Relaxed structures from a DFT study of the gas-phase reaction Ru(EtCp)2 + SiH(NH2)3 → RuH(EtCp) + Si(NH2)3(cyclo[C(CH2CH3)CHCHCHCH]); second reactant: a molecular model of a hydride on nitride, surface modeled: silicon nitride

They can include metastable forms and fragments. Learned potentials proposed many of the starting structures.

A free molecule (7 C, 15 H, 3 N and 1 Si atoms, singlet), relaxed in ωB97X-D3(BJ):
26
pbc="F F F"
C 0.291 1.163 -2.614
H 0.042 0.237 -3.157
H 1.022 1.726 -3.217
H -0.63 1.763 -2.547
C 0.846 0.851 -1.224
H 1.787 0.283 -1.319
H 1.102 1.786 -0.7
C -0.13 0.041 -0.35
Si 0.673 -0.204 1.377
N 0.771 1.362 2.083
H 1.438 1.522 2.822
H -0.05 1.936 2.192
N -0.215 -1.423 2.193
H -1.072 -1.756 1.78
H -0.249 -1.437 3.2
N 2.308 -0.723 1.331
H 2.514 -1.708 1.286
H 3.042 -0.155 0.941
C -1.462 0.662 -0.08
H -1.596 1.693 0.256
C -2.445 -0.25 -0.297
H -3.515 -0.095 -0.141
C -1.838 -1.491 -0.775
H -2.386 -2.402 -1.026
C -0.491 -1.32 -0.844
H 0.245 -2.061 -1.168

The products' complex (14 C, 25 H, 3 N, 1 Ru and 1 Si atoms, singlet), relaxed in ωB97X-D3(BJ):
44
pbc="F F F"
Ru 0.029 -0.027 -1.399
C 0.946 -3.251 2.411
H 1.61 -3.758 3.129
H -0.059 -3.197 2.858
H 0.868 -3.892 1.519
C 1.479 -1.865 2.044
H 2.443 -1.98 1.517
H 1.693 -1.291 2.962
C 0.518 -1.049 1.146
C 0.158 -1.795 -0.15
H -0.542 -2.632 -0.184
C 1.271 -1.7 -1.042
H 1.526 -2.372 -1.862
C 1.962 -0.488 -0.691
H 2.839 -0.08 -1.195
C 1.236 0.088 0.399
H 1.56 1.006 0.894
C 0.052 3.682 -0.818
H 0.444 4.69 -0.614
H 0.436 2.997 -0.048
H -1.044 3.726 -0.716
C 0.467 3.205 -2.208
H 1.567 3.168 -2.274
H 0.14 3.938 -2.966
C -0.075 1.852 -2.589
C 0.612 0.857 -3.356
H 1.641 0.94 -3.707
C -0.27 -0.243 -3.591
H -0.034 -1.148 -4.15
C -1.515 0.048 -2.962
H -2.409 -0.572 -2.978
C -1.388 1.342 -2.346
H -2.176 1.859 -1.801
N -2.343 -1.351 1.61
H -3.222 -1.22 2.09
H -2.486 -1.446 0.616
Si -0.977 -0.441 2.151
H -1.044 0.191 -0.274
N -0.977 -0.737 3.852
H -0.371 -0.196 4.448
H -1.117 -1.667 4.21
N -0.965 1.288 2.119
H -0.864 1.752 1.231
H -1.62 1.771 2.716
